Relaxed crystal structures

Nb2Co3Ga2 (R3m), relaxed in PBEsol:
{"group": "R3m", "cell": {"a": 4.087, "c": 19.867}, "sites": [["Nb", "3a", 0, 0, 0], ["Nb", "3a", 0, 0, 0.49], ["Co", "3a", 0, 0, 0.1235], ["Co", "3a", 0, 0, 0.6181], ["Co", "3a", 0, 0, 0.8714], ["Ga", "3a", 0, 0, 0.2504], ["Ga", "3a", 0, 0, 0.7425]]}
